Relaxed structures: Fm-3m Ar(110) on C2/c Bi2Se3O10(100)

6 cells of Ar(110) on 2 of Bi2Se3O10(100), with [1-10] along [010]; the film is strained by +3.4% and +1.3% in the plane and −1.6% along its normal. The learned potential PET-MAD placed the film on the substrate, for up to three pairs of terminations. DFT then relaxed up to 6 Å on each side of the interface, with the rest of the substrate held and the rest of the film rigid, and the same atoms of each slab alone.

The interface (Ar60Bi24O120Se36), relaxed in r2SCAN+rVV10:
240
Lattice="7.4169 0 0 0 16.0572 0 0 0 56" pbc="T T F"
O 2.731 4.581 7.063
O 2.731 12.61 7.063
O 4.825 6.294 7.586
O 4.825 14.323 7.586
Se 4.048 4.921 7.92
Se 4.048 12.95 7.92
O 5.055 3.587 8.134
O 5.055 11.616 8.134
O 6.053 1.399 9.352
O 6.053 9.428 9.352
Se 0.421 3.93 9.475
Se 6.616 7.856 9.516
Se 0.421 11.959 9.475
Se 6.616 15.885 9.516
O 3.583 4.991 9.599
O 3.583 13.019 9.599
O 0.79 5.569 9.731
O 0.79 13.597 9.731
Bi 4.644 2.897 10.315
Bi 4.644 10.926 10.315
O 1.562 3.025 10.356
Bi 2.533 6.809 10.418
O 1.562 11.053 10.356
Bi 2.533 14.838 10.418
O 5.446 7.113 10.528
O 5.446 15.141 10.528
O 0.48 0.028 10.721
O 6.557 3.883 10.69
O 0.48 8.057 10.721
O 6.557 11.911 10.69
O 2.877 0.779 11.984
O 2.877 8.808 11.984
O 5.398 1.629 12.232
O 4.517 4.747 12.163
O 2.052 5.735 12.207
O 5.398 9.657 12.232
O 4.517 12.776 12.163
O 2.052 13.764 12.207
Bi 0.954 1.98 12.303
Bi 0.954 10.009 12.303
Bi 6.289 6.097 12.369
Bi 6.289 14.125 12.369
O 2.705 3.248 12.983
O 2.705 11.277 12.983
Se 4.204 0.907 13.172
Se 3.153 4.854 13.221
O 4.59 7.267 13.172
Se 4.204 8.935 13.172
Se 3.153 12.882 13.221
O 4.59 15.296 13.172
O 0.087 3.872 13.641
O 7.329 7.886 13.641
O 0.087 11.901 13.641
O 7.329 15.915 13.641
O 1.726 1.313 14.754
O 5.691 5.327 14.754
O 1.726 9.341 14.754
O 5.691 13.355 14.754
Se 6.581 3.958 15.013
Se 0.836 7.972 15.013
Se 6.581 11.986 15.013
Se 0.836 16 15.013
O 5.691 2.588 15.272
O 1.726 6.603 15.272
O 5.691 10.617 15.272
O 1.726 14.631 15.272
O 7.329 0.029 16.386
O 0.087 4.043 16.386
O 7.329 8.057 16.386
O 0.087 12.072 16.386
Se 3.155 2.959 16.802
Se 4.262 6.973 16.802
Se 3.155 10.987 16.802
Se 4.262 15.002 16.802
O 4.645 0.603 16.858
O 2.772 4.617 16.858
O 4.645 8.632 16.858
O 2.772 12.646 16.858
Bi 6.337 1.843 17.667
Bi 1.079 5.857 17.667
Bi 6.337 9.871 17.667
Bi 1.079 13.885 17.667
O 1.956 2.198 17.762
O 5.461 6.212 17.762
O 1.956 10.227 17.762
O 5.461 14.241 17.762
O 4.435 3.033 18.016
O 2.982 7.047 18.016
O 4.435 11.062 18.016
O 2.982 15.076 18.016
O 6.691 3.907 19.277
O 0.726 7.921 19.277
O 6.691 11.935 19.277
O 0.726 15.95 19.277
O 5.665 0.728 19.531
O 1.752 4.742 19.531
O 5.665 8.756 19.531
O 1.752 12.771 19.531
Bi 2.629 1.083 19.627
Bi 4.788 5.097 19.627
Bi 2.629 9.112 19.627
Bi 4.788 13.126 19.627
O 0.937 2.323 20.435
O 6.48 6.337 20.435
O 0.937 10.351 20.435
O 6.48 14.366 20.435
Se 0.554 3.981 20.492
Se 6.863 7.996 20.492
Se 0.554 12.01 20.492
Se 6.863 16.024 20.492
O 3.621 2.897 20.908
O 3.796 6.911 20.908
O 3.621 10.925 20.908
O 3.796 14.94 20.908
O 1.982 0.337 22.022
O 5.434 4.352 22.022
O 1.982 8.366 22.022
O 5.434 12.38 22.022
Se 4.545 2.982 22.28
Se 2.872 6.997 22.28
Se 4.545 11.011 22.28
Se 2.872 15.025 22.28
O 5.434 1.613 22.539
O 1.982 5.627 22.539
O 5.434 9.642 22.539
O 1.982 13.656 22.539
O 3.621 3.068 23.653
O 3.796 7.082 23.653
O 3.621 11.097 23.653
O 3.796 15.111 23.653
Se 0.576 2.113 24.075
Se 6.953 6.063 24.108
O 6.548 7.724 24.072
Se 0.563 10.139 24.08
Se 6.952 14.078 24.12
O 6.543 15.737 24.086
O 1.019 3.711 24.388
O 1.01 11.743 24.35
Bi 4.858 0.831 24.926
Bi 4.846 8.863 24.91
Bi 2.777 4.978 25.017
O 5.737 5.367 25.042
Bi 2.768 12.99 25.008
O 1.649 1.188 25.076
O 6.602 2.213 25.09
O 1.642 9.234 25.091
O 6.587 10.262 25.096
O 5.741 13.367 25.059
O 0.85 6.194 25.319
O 0.842 14.213 25.326
O 4.531 11.141 26.538
O 4.605 3.086 26.604
O 3.306 6.963 26.564
O 3.291 14.97 26.578
O 5.739 7.908 26.756
O 5.727 15.896 26.786
Bi 1.23 0.167 26.901
Bi 6.526 4.081 26.912
Bi 1.231 8.192 26.912
Bi 6.468 12.076 26.915
O 2.221 3.975 27.006
O 2.165 12.006 26.979
O 2.97 1.403 27.567
O 0.155 1.99 27.603
O 2.953 9.444 27.603
O 0.211 10.04 27.601
Se 4.582 7.146 27.778
Se 3.32 11.094 27.834
Se 4.555 15.145 27.793
Se 3.357 3.04 27.86
O 5.151 5.579 27.911
O 5.108 13.569 27.939
O 6.231 3.456 29.131
O 5.93 11.178 29.058
Se 7.294 2.169 29.317
Se 7.151 10.049 29.276
O 6.656 8.538 29.573
O 6.615 0.796 29.809
O 1.292 2.602 29.957
O 0.983 10.631 30.103
Ar 2.959 5.527 30.539
Ar 7.168 13.803 30.594
Ar 3.253 13.292 30.717
Ar 3.725 9.13 31.165
Ar 5.995 3.156 32.317
Ar 0.338 8.555 32.58
Ar 4.866 15.866 32.727
Ar 1.117 0.266 32.906
Ar 5.25 11.593 33.37
Ar 1.483 11.747 33.48
Ar 5.045 6.272 33.652
Ar 1.398 5.574 33.772
Ar 3.164 2.749 34.873
Ar 2.92 8.808 35.298
Ar 6.824 14.208 35.424
Ar 3.127 14.223 35.483
Ar 6.751 3.4 35.654
Ar 6.605 8.892 35.683
Ar 1.157 0.789 37.332
Ar 4.865 0.789 37.332
Ar 1.157 6.141 37.332
Ar 4.865 6.141 37.332
Ar 1.157 11.493 37.332
Ar 4.865 11.493 37.332
Ar 3.011 3.465 39.132
Ar 6.719 3.465 39.132
Ar 3.011 8.817 39.132
Ar 6.719 8.817 39.132
Ar 3.011 14.17 39.132
Ar 6.719 14.17 39.132
Ar 1.157 0.789 40.932
Ar 4.865 0.789 40.932
Ar 1.157 6.141 40.932
Ar 4.865 6.141 40.932
Ar 1.157 11.493 40.932
Ar 4.865 11.493 40.932
Ar 3.011 3.465 42.732
Ar 6.719 3.465 42.732
Ar 3.011 8.817 42.732
Ar 6.719 8.817 42.732
Ar 3.011 14.17 42.732
Ar 6.719 14.17 42.732
Ar 1.151 0.78 44.669
Ar 4.859 0.78 44.669
Ar 1.151 6.133 44.669
Ar 4.859 6.133 44.669
Ar 1.151 11.485 44.669
Ar 4.859 11.485 44.669
Ar 3.002 3.453 46.59
Ar 6.711 3.453 46.59
Ar 3.002 8.806 46.59
Ar 6.711 8.806 46.59
Ar 3.002 14.158 46.59
Ar 6.711 14.158 46.59
Ar 1.147 0.781 48.408
Ar 4.855 0.781 48.408
Ar 1.147 6.133 48.408
Ar 4.855 6.133 48.408
Ar 1.147 11.486 48.408
Ar 4.855 11.486 48.408

The strained slab of Fm-3m Ar(110) alone (Ar60), relaxed in r2SCAN+rVV10:
60
Lattice="7.4169 0 0 0 16.0572 0 0 0 30.24" pbc="T T F"
Ar 2.894 3.402 6.76
Ar 6.602 3.402 6.76
Ar 2.894 8.755 6.76
Ar 6.602 8.755 6.76
Ar 2.894 14.107 6.76
Ar 6.602 14.107 6.76
Ar 1.033 0.703 8.633
Ar 4.742 0.703 8.633
Ar 1.033 6.056 8.633
Ar 4.742 6.056 8.633
Ar 1.033 11.408 8.633
Ar 4.742 11.408 8.633
Ar 2.892 3.401 10.511
Ar 6.6 3.401 10.511
Ar 2.892 8.753 10.511
Ar 6.6 8.753 10.511
Ar 2.892 14.105 10.511
Ar 6.6 14.105 10.511
Ar 1.056 0.73 12.404
Ar 4.764 0.73 12.404
Ar 1.056 6.082 12.404
Ar 4.764 6.082 12.404
Ar 1.056 11.435 12.404
Ar 4.764 11.435 12.404
Ar 2.91 3.406 14.204
Ar 6.619 3.406 14.204
Ar 2.91 8.759 14.204
Ar 6.619 8.759 14.204
Ar 2.91 14.111 14.204
Ar 6.619 14.111 14.204
Ar 1.056 0.73 16.004
Ar 4.764 0.73 16.004
Ar 1.056 6.082 16.004
Ar 4.764 6.082 16.004
Ar 1.056 11.435 16.004
Ar 4.764 11.435 16.004
Ar 2.91 3.406 17.804
Ar 6.619 3.406 17.804
Ar 2.91 8.759 17.804
Ar 6.619 8.759 17.804
Ar 2.91 14.111 17.804
Ar 6.619 14.111 17.804
Ar 1.05 0.722 19.742
Ar 4.758 0.722 19.742
Ar 1.05 6.074 19.742
Ar 4.758 6.074 19.742
Ar 1.05 11.427 19.742
Ar 4.758 11.427 19.742
Ar 2.901 3.395 21.663
Ar 6.61 3.395 21.663
Ar 2.901 8.747 21.663
Ar 6.61 8.747 21.663
Ar 2.901 14.1 21.663
Ar 6.61 14.1 21.663
Ar 1.046 0.723 23.481
Ar 4.754 0.723 23.481
Ar 1.046 6.075 23.481
Ar 4.754 6.075 23.481
Ar 1.046 11.427 23.481
Ar 4.754 11.427 23.481
